Relaxed crystal structures

BaZrO2 (P3m1), relaxed in r2SCAN:
{"group": "P3m1", "cell": {"a": 3.536, "c": 6.349}, "sites": [["Ba", "1a", 0, 0, 0], ["Zr", "1b", "1/3", "2/3", 0.4677], ["O", "1a", 0, 0, 0.6005], ["O", "1c", "2/3", "1/3", 0.3204]]}

BaZrO2 (P4/mmm), relaxed in r2SCAN:
{"group": "P4/mmm", "cell": {"a": 4.238, "c": 3.932}, "sites": [["Zr", "1a", 0, 0, 0], ["Ba", "1d", 0.5, 0.5, 0.5], ["O", "2f", 0, 0.5, 0]]}

Ba8Zr8O23 (P4/mmm), no spin, relaxed in r2SCAN:
{"group": "P4/mmm", "cell": {"a": 8.409, "c": 8.409}, "sites": [["Zr", "2g", 0, 0, 0.2503], ["Zr", "4i", 0, 0.5, 0.2495], ["Zr", "2h", 0.5, 0.5, 0.2498], ["Ba", "4j", 0.2507, 0.2507, 0], ["Ba", "4k", 0.2509, 0.2509, 0.5], ["O", "2f", 0, 0.5, 0], ["O", "1c", 0.5, 0.5, 0], ["O", "1b", 0, 0, 0.5], ["O", "2e", 0, 0.5, 0.5], ["O", "1d", 0.5, 0.5, 0.5], ["O", "8s", 0.2489, 0, 0.2474], ["O", "8t", 0.2499, 0.5, 0.2516]]}

BaZrO2 (I4/mmm), relaxed in r2SCAN:
{"group": "I4/mmm", "cell": {"a": 4.268, "c": 51.723}, "sites": [["Zr", "4c", 0, 0.5, 0], ["Zr", "4e", 0, 0, 0.0438], ["O", "8g", 0, 0.5, 0.0437], ["Ba", "4e", 0.5, 0.5, 0.0815], ["O", "4e", 0, 0, 0.0848], ["Zr", "4e", 0, 0, 0.1248], ["O", "8g", 0, 0.5, 0.1252], ["Ba", "4e", 0.5, 0.5, 0.16], ["O", "4e", 0, 0, 0.1659], ["Ba", "4e", 0, 0, 0.2155]]}

BaZrO2 (P4mm), relaxed in r2SCAN:
{"group": "P4mm", "cell": {"a": 4.22, "c": 80.326}, "sites": [["Zr", "2c", 0.5, 0, 0], ["Zr", "1a", 0, 0, 0.028], ["Zr", "1b", 0.5, 0.5, 0.0301], ["Zr", "2c", 0.5, 0, 0.0606], ["Zr", "1a", 0, 0, 0.09], ["Zr", "1a", 0, 0, 0.1421], ["Zr", "1a", 0, 0, 0.1944], ["Zr", "1a", 0, 0, 0.2466], ["Zr", "1a", 0, 0, 0.2989], ["Zr", "1a", 0, 0, 0.3511], ["Zr", "1a", 0, 0, 0.4034], ["Zr", "1a", 0, 0, 0.4556], ["Zr", "1a", 0, 0, 0.5079], ["Zr", "1a", 0, 0, 0.5602], ["Zr", "1a", 0, 0, 0.6125], ["Zr", "1a", 0, 0, 0.6651], ["O", "2c", 0.5, 0, 0.089], ["O", "2c", 0.5, 0, 0.1422], ["O", "2c", 0.5, 0, 0.1946], ["O", "2c", 0.5, 0, 0.2468], ["O", "2c", 0.5, 0, 0.2991], ["O", "2c", 0.5, 0, 0.3513], ["O", "2c", 0.5, 0, 0.4036], ["O", "2c", 0.5, 0, 0.4559], ["O", "2c", 0.5, 0, 0.5081], ["O", "2c", 0.5, 0, 0.5604], ["O", "2c", 0.5, 0, 0.6126], ["O", "2c", 0.5, 0, 0.6648], ["O", "1a", 0, 0, 0.1162], ["O", "1a", 0, 0, 0.1684], ["O", "1a", 0, 0, 0.2206], ["O", "1a", 0, 0, 0.2729], ["O", "1a", 0, 0, 0.3251], ["O", "1a", 0, 0, 0.3774], ["O", "1a", 0, 0, 0.4297], ["O", "1a", 0, 0, 0.4819], ["O", "1a", 0, 0, 0.5342], ["O", "1a", 0, 0, 0.5864], ["O", "1a", 0, 0, 0.6387], ["O", "1a", 0, 0, 0.6912], ["Ba", "1b", 0.5, 0.5, 0.1155], ["Ba", "1b", 0.5, 0.5, 0.1681], ["Ba", "1b", 0.5, 0.5, 0.2204], ["Ba", "1b", 0.5, 0.5, 0.2727], ["Ba", "1b", 0.5, 0.5, 0.3249], ["Ba", "1b", 0.5, 0.5, 0.3772], ["Ba", "1b", 0.5, 0.5, 0.4294], ["Ba", "1b", 0.5, 0.5, 0.4817], ["Ba", "1b", 0.5, 0.5, 0.5339], ["Ba", "1b", 0.5, 0.5, 0.5861], ["Ba", "1b", 0.5, 0.5, 0.6381], ["Ba", "1b", 0.5, 0.5, 0.6882], ["Ba", "1a", 0, 0, 0.7252], ["Ba", "1b", 0.5, 0.5, 0.7713], ["Ba", "1a", 0, 0, 0.8174], ["Ba", "1b", 0.5, 0.5, 0.8637], ["Ba", "1a", 0, 0, 0.9098], ["Ba", "1b", 0.5, 0.5, 0.9572]]}

BaZrO2 (P4mm), relaxed in r2SCAN:
{"group": "P4mm", "cell": {"a": 4.216, "c": 85.546}, "sites": [["Zr", "2c", 0.5, 0, 0], ["Zr", "1a", 0, 0, 0.0263], ["Zr", "1b", 0.5, 0.5, 0.0283], ["Zr", "2c", 0.5, 0, 0.057], ["Zr", "1a", 0, 0, 0.0846], ["Zr", "1a", 0, 0, 0.1335], ["Zr", "1a", 0, 0, 0.1826], ["Zr", "1a", 0, 0, 0.2317], ["Zr", "1a", 0, 0, 0.2808], ["Zr", "1a", 0, 0, 0.3299], ["Zr", "1a", 0, 0, 0.379], ["Zr", "1a", 0, 0, 0.4281], ["Zr", "1a", 0, 0, 0.4772], ["Zr", "1a", 0, 0, 0.5262], ["Zr", "1a", 0, 0, 0.5753], ["Zr", "1a", 0, 0, 0.6244], ["Zr", "1a", 0, 0, 0.6734], ["O", "2c", 0.5, 0, 0.0837], ["O", "2c", 0.5, 0, 0.1337], ["O", "2c", 0.5, 0, 0.1829], ["O", "2c", 0.5, 0, 0.232], ["O", "2c", 0.5, 0, 0.2811], ["O", "2c", 0.5, 0, 0.3302], ["O", "2c", 0.5, 0, 0.3793], ["O", "2c", 0.5, 0, 0.4284], ["O", "2c", 0.5, 0, 0.4775], ["O", "2c", 0.5, 0, 0.5266], ["O", "2c", 0.5, 0, 0.5758], ["O", "2c", 0.5, 0, 0.6252], ["O", "2c", 0.5, 0, 0.6748], ["O", "1a", 0, 0, 0.1092], ["O", "1a", 0, 0, 0.1582], ["O", "1a", 0, 0, 0.2073], ["O", "1a", 0, 0, 0.2564], ["O", "1a", 0, 0, 0.3055], ["O", "1a", 0, 0, 0.3546], ["O", "1a", 0, 0, 0.4037], ["O", "1a", 0, 0, 0.4528], ["O", "1a", 0, 0, 0.502], ["O", "1a", 0, 0, 0.5511], ["O", "1a", 0, 0, 0.6003], ["O", "1a", 0, 0, 0.6496], ["Ba", "1b", 0.5, 0.5, 0.1084], ["Ba", "1b", 0.5, 0.5, 0.1579], ["Ba", "1b", 0.5, 0.5, 0.207], ["Ba", "1b", 0.5, 0.5, 0.2561], ["Ba", "1b", 0.5, 0.5, 0.3052], ["Ba", "1b", 0.5, 0.5, 0.3543], ["Ba", "1b", 0.5, 0.5, 0.4034], ["Ba", "1b", 0.5, 0.5, 0.4525], ["Ba", "1b", 0.5, 0.5, 0.5015], ["Ba", "1b", 0.5, 0.5, 0.5506], ["Ba", "1b", 0.5, 0.5, 0.5996], ["Ba", "1b", 0.5, 0.5, 0.6487], ["Ba", "1b", 0.5, 0.5, 0.6983], ["Ba", "1a", 0, 0, 0.7419], ["Ba", "1b", 0.5, 0.5, 0.7852], ["Ba", "1a", 0, 0, 0.8286], ["Ba", "1b", 0.5, 0.5, 0.872], ["Ba", "1a", 0, 0, 0.9154], ["Ba", "1b", 0.5, 0.5, 0.9598]]}

BaZrO2 (P42/mmc), relaxed in r2SCAN:
{"group": "P4_2/mmc", "cell": {"a": 4.197, "c": 8.406}, "sites": [["Zr", "2a", 0, 0, 0], ["O", "2e", 0, 0, 0.25], ["O", "2c", 0, 0.5, 0], ["Ba", "2f", 0.5, 0.5, 0.25]]}

Ba6Zr10O11 (P4mm), no spin, relaxed in r2SCAN:
{"group": "P4mm", "cell": {"a": 4.244, "c": 32.622}, "sites": [["Zr", "2c", 0.5, 0, 0], ["Zr", "1a", 0, 0, 0.0687], ["Zr", "1b", 0.5, 0.5, 0.073], ["Zr", "2c", 0.5, 0, 0.1478], ["Zr", "1a", 0, 0, 0.2181], ["Zr", "1a", 0, 0, 0.3462], ["Zr", "1a", 0, 0, 0.4748], ["Zr", "1a", 0, 0, 0.6034], ["O", "2c", 0.5, 0, 0.2181], ["O", "2c", 0.5, 0, 0.3495], ["O", "2c", 0.5, 0, 0.4789], ["O", "2c", 0.5, 0, 0.6088], ["O", "1a", 0, 0, 0.2842], ["O", "1a", 0, 0, 0.4132], ["O", "1a", 0, 0, 0.5423], ["Ba", "1b", 0.5, 0.5, 0.2783], ["Ba", "1b", 0.5, 0.5, 0.4084], ["Ba", "1b", 0.5, 0.5, 0.5378], ["Ba", "1b", 0.5, 0.5, 0.6682], ["Ba", "1a", 0, 0, 0.7831], ["Ba", "1b", 0.5, 0.5, 0.8979]]}

BaZrO2 (Pma2), relaxed in r2SCAN:
{"group": "Pma2", "cell": {"a": 5.912, "b": 5.933, "c": 26.503}, "sites": [["Ba", "2c", 0.25, 0.237, 0], ["Ba", "2c", 0.25, 0.7367, 0.2265], ["Ba", "2c", 0.25, 0.7488, 0.8584], ["Ba", "2c", 0.25, 0.7487, 0.3802], ["Ba", "2c", 0.25, 0.7499, 0.5386], ["Ba", "2c", 0.25, 0.7498, 0.6976], ["Zr", "2c", 0.25, 0.2056, 0.1401], ["Zr", "2c", 0.25, 0.2471, 0.3007], ["Zr", "2c", 0.25, 0.25, 0.7775], ["Zr", "2c", 0.25, 0.25, 0.4597], ["Zr", "2c", 0.25, 0.2498, 0.6186], ["Zr", "2c", 0.25, 0.697, 0.0945], ["O", "2a", 0, 0, 0.3042], ["O", "2a", 0, 0, 0.4608], ["O", "2a", 0, 0, 0.6218], ["O", "2a", 0, 0, 0.7822], ["O", "2b", 0, 0.5, 0.3018], ["O", "2b", 0, 0.5, 0.4621], ["O", "2b", 0, 0.5, 0.6208], ["O", "2b", 0, 0.5, 0.7826], ["O", "2c", 0.25, 0.2361, 0.2203], ["O", "2c", 0.25, 0.2464, 0.5406], ["O", "2c", 0.25, 0.2525, 0.7002], ["O", "2c", 0.25, 0.2556, 0.3811]]}
